Relaxed structures from a DFT study of the reaction GaCl(g) → GaCl* (adsorption of a growth species) on clean InP(110)

They can include metastable forms, forms that only their symmetry keeps from distorting, and reference structures, such as a clean host or a free molecule. Many lattices were held, and may come from another functional. Learned potentials proposed many of the starting structures, and made any amorphous part.

A slab (1 Cl, 1 Ga, 12 H, 30 In and 30 P atoms), relaxed in r2SCAN+rVV10 with the first 24 atoms held:
74
Lattice="12.4857 0 0 0 11.7716 0 0 0 25" pbc="T T F"
H 0 1.01 6
H 4.162 1.01 6
H 8.324 1.01 6
H 0 6.896 6
H 4.162 6.896 6
H 8.324 6.896 6
H 2.081 3.589 6.261
H 6.243 3.589 6.261
H 10.405 3.589 6.261
H 2.081 9.475 6.261
H 6.243 9.475 6.261
H 10.405 9.475 6.261
In 0 0 7.429
In 4.162 0 7.429
In 8.324 0 7.429
P 2.081 4.414 7.429
P 6.243 4.414 7.429
P 10.405 4.414 7.429
In 0 5.886 7.429
In 4.162 5.886 7.429
In 8.324 5.886 7.429
P 2.081 10.3 7.429
P 6.243 10.3 7.429
P 10.405 10.3 7.429
P 4.168 1.395 9.531
P 8.32 1.387 9.536
P 12.478 1.403 9.523
In 2.083 2.864 9.479
In 6.246 2.872 9.485
In 10.392 2.869 9.484
P -0.001 7.271 9.533
P 4.168 7.267 9.54
P 8.322 7.268 9.543
In 2.086 8.735 9.457
In 10.403 8.748 9.481
In 6.245 8.752 9.485
P 2.085 10.247 11.528
P 2.083 4.284 11.596
P 6.238 4.28 11.619
P 10.391 4.293 11.608
In 4.165 5.768 11.588
In 8.311 5.778 11.595
In 12.479 5.752 11.565
P 6.258 10.196 11.608
P 10.396 10.199 11.593
In 4.193 11.696 11.586
In 8.328 11.707 11.609
In 12.46 11.696 11.569
In 2.078 8.708 13.547
P 12.48 7.255 13.609
P 4.151 1.375 13.703
P 8.339 1.434 13.702
P 12.483 1.42 13.653
P 4.152 7.243 13.655
P 8.317 7.267 13.679
In 6.223 8.721 13.736
In 10.404 8.727 13.718
In 2.084 2.91 13.789
In 6.229 2.897 13.822
In 10.43 2.946 13.825
In 4.244 11.24 15.34
In 8.295 11.282 15.315
In 12.333 11.306 15.272
In 8.343 5.409 15.398
In 4.147 5.527 15.558
In 0.096 5.611 15.573
P 2.002 10.071 15.801
P 2.095 4.123 15.987
P 6.247 4.19 16.022
P 10.474 4.255 16.031
P 6.266 9.967 16.004
P 10.355 9.99 15.974
Ga 1.458 7.858 16.814
Cl 3.71 7.347 17.435

A slab (1 Cl, 1 Ga, 12 H, 30 In and 30 P atoms), relaxed in r2SCAN+rVV10 with the first 24 atoms held:
74
Lattice="12.4857 0 0 0 11.7716 0 0 0 25" pbc="T T F"
H 0 1.01 6
H 4.162 1.01 6
H 8.324 1.01 6
H 0 6.896 6
H 4.162 6.896 6
H 8.324 6.896 6
H 2.081 3.589 6.261
H 6.243 3.589 6.261
H 10.405 3.589 6.261
H 2.081 9.475 6.261
H 6.243 9.475 6.261
H 10.405 9.475 6.261
In 0 0 7.429
In 4.162 0 7.429
In 8.324 0 7.429
P 2.081 4.414 7.429
P 6.243 4.414 7.429
P 10.405 4.414 7.429
In 0 5.886 7.429
In 4.162 5.886 7.429
In 8.324 5.886 7.429
P 2.081 10.3 7.429
P 6.243 10.3 7.429
P 10.405 10.3 7.429
P 4.16 1.382 9.524
P 8.331 1.384 9.545
P 12.481 1.382 9.545
In 2.079 2.86 9.478
In 6.242 2.851 9.458
In 10.407 2.873 9.49
P 4.159 7.292 9.52
P 8.333 7.276 9.535
P 12.478 7.272 9.537
In 2.066 8.748 9.479
In 6.253 8.747 9.477
In 10.407 8.757 9.485
P 6.249 4.35 11.534
In 4.152 11.612 11.537
P 2.081 4.329 11.577
P 10.417 4.329 11.606
In 0.013 5.825 11.613
In 4.155 5.818 11.567
In 8.336 5.814 11.601
P 2.061 10.161 11.604
P 6.254 10.163 11.6
P 10.403 10.151 11.629
In 8.331 11.651 11.589
In 12.478 11.657 11.594
P 4.148 1.345 13.545
In 6.199 2.807 13.561
P 0.004 1.389 13.667
P 8.319 1.385 13.663
In 2.105 2.838 13.677
In 10.403 2.843 13.717
P 8.285 7.246 13.737
P 0.054 7.286 13.735
P 4.165 7.325 13.658
In 10.411 8.712 13.804
In 6.233 8.828 13.823
In 2.122 8.864 13.855
In 12.469 5.346 15.348
In 4.047 5.437 15.274
In 8.359 5.322 15.372
In 0.054 11.298 15.38
In 8.351 11.273 15.359
In 4.255 11.707 15.674
P 6.124 4.096 15.807
P 2.086 4.071 15.955
P 10.409 4.053 16.005
P 10.444 10.049 15.987
P 6.242 10.117 16.009
P 2.193 10.194 16.038
Ga 4.861 2.258 17.064
Cl 4.783 3.033 19.091

A slab (1 Cl, 1 Ga, 12 H, 30 In and 30 P atoms), relaxed in r2SCAN+rVV10 with the first 24 atoms held:
74
Lattice="12.4857 0 0 0 11.7716 0 0 0 25" pbc="T T F"
H 0 1.01 6
H 4.162 1.01 6
H 8.324 1.01 6
H 0 6.896 6
H 4.162 6.896 6
H 8.324 6.896 6
H 2.081 3.589 6.261
H 6.243 3.589 6.261
H 10.405 3.589 6.261
H 2.081 9.475 6.261
H 6.243 9.475 6.261
H 10.405 9.475 6.261
In 0 0 7.429
In 4.162 0 7.429
In 8.324 0 7.429
P 2.081 4.414 7.429
P 6.243 4.414 7.429
P 10.405 4.414 7.429
In 0 5.886 7.429
In 4.162 5.886 7.429
In 8.324 5.886 7.429
P 2.081 10.3 7.429
P 6.243 10.3 7.429
P 10.405 10.3 7.429
P 4.162 1.41 9.515
P 8.335 1.386 9.54
P 12.476 1.387 9.539
In 2.064 2.861 9.478
In 6.259 2.859 9.476
In 10.405 2.873 9.488
P 4.163 7.268 9.521
P 8.334 7.267 9.546
P 12.479 7.269 9.545
In 2.082 8.742 9.47
In 6.246 8.739 9.467
In 10.406 8.761 9.491
In 4.166 5.716 11.524
P 2.063 4.277 11.599
P 6.269 4.275 11.599
P 10.412 4.253 11.643
In 8.343 5.763 11.592
In 12.478 5.771 11.592
P 2.081 10.225 11.56
P 6.248 10.227 11.553
P 10.408 10.219 11.609
In 0.005 11.709 11.616
In 4.163 11.706 11.559
In 8.325 11.707 11.616
P 4.166 7.226 13.521
P 4.168 1.475 13.629
In 2.127 8.708 13.627
In 6.207 8.705 13.611
P 0.011 7.277 13.664
P 8.323 7.275 13.661
In 10.409 8.729 13.715
P 0.058 1.366 13.76
P 8.276 1.359 13.763
In 10.41 2.808 13.825
In 2.102 2.974 13.844
In 6.235 2.97 13.842
In 4.152 11.365 15.236
In 0.02 5.41 15.373
In 8.322 5.407 15.37
In 0.006 11.187 15.382
In 8.335 11.185 15.389
In 4.177 5.836 15.659
P 2.199 9.948 15.899
P 6.122 9.955 15.877
P 10.413 4.169 15.994
P 2.15 4.292 16.029
P 6.195 4.283 16.026
P 10.412 9.919 16.012
Ga 4.254 8.27 17.035
Cl 4.238 9.101 19.045

A slab (1 Cl, 1 Ga, 12 H, 30 In and 30 P atoms), relaxed in r2SCAN+rVV10 with the first 24 atoms held:
74
Lattice="12.4857 0 0 0 11.7716 0 0 0 25" pbc="T T F"
H 0 1.01 6
H 4.162 1.01 6
H 8.324 1.01 6
H 0 6.896 6
H 4.162 6.896 6
H 8.324 6.896 6
H 2.081 3.589 6.261
H 6.243 3.589 6.261
H 10.405 3.589 6.261
H 2.081 9.475 6.261
H 6.243 9.475 6.261
H 10.405 9.475 6.261
In 0 0 7.429
In 4.162 0 7.429
In 8.324 0 7.429
P 2.081 4.414 7.429
P 6.243 4.414 7.429
P 10.405 4.414 7.429
In 0 5.886 7.429
In 4.162 5.886 7.429
In 8.324 5.886 7.429
P 2.081 10.3 7.429
P 6.243 10.3 7.429
P 10.405 10.3 7.429
P 0.004 1.384 9.537
P 4.156 1.383 9.537
P 8.324 1.4 9.516
In 2.08 2.872 9.491
In 6.232 2.864 9.478
In 10.414 2.866 9.481
P -0.001 7.279 9.534
P 4.158 7.278 9.534
P 8.322 7.267 9.539
In 6.245 8.745 9.478
In 10.398 8.746 9.481
In 2.078 8.751 9.479
In 8.323 11.66 11.535
P 2.08 4.315 11.605
P 6.231 4.315 11.579
P 10.414 4.318 11.58
In 0.001 5.806 11.594
In 4.162 5.806 11.595
In 8.321 5.784 11.597
P 2.078 10.175 11.603
P 6.242 10.179 11.603
P 10.403 10.178 11.605
In 0 11.662 11.583
In 4.158 11.661 11.583
P 8.322 1.48 13.542
P 4.164 1.383 13.658
P 12.475 1.381 13.66
In 2.075 2.857 13.749
In 6.221 2.913 13.743
In 10.423 2.916 13.745
P 8.316 7.216 13.696
P 4.164 7.277 13.703
P 12.473 7.275 13.703
In 6.273 8.719 13.743
In 10.362 8.714 13.744
In 2.074 8.741 13.76
In 8.321 11.425 15.194
In 0.012 11.287 15.345
In 4.139 11.289 15.342
In 4.174 5.361 15.358
In 12.468 5.362 15.361
In 8.318 5.487 15.578
P 6.31 10.106 15.933
P 10.328 10.102 15.935
P 2.078 4.127 15.973
P 6.234 4.099 15.98
P 10.406 4.102 15.98
P 2.077 10.019 16.002
Cl 8.314 6.995 17.655
Ga 8.315 9.439 17.951
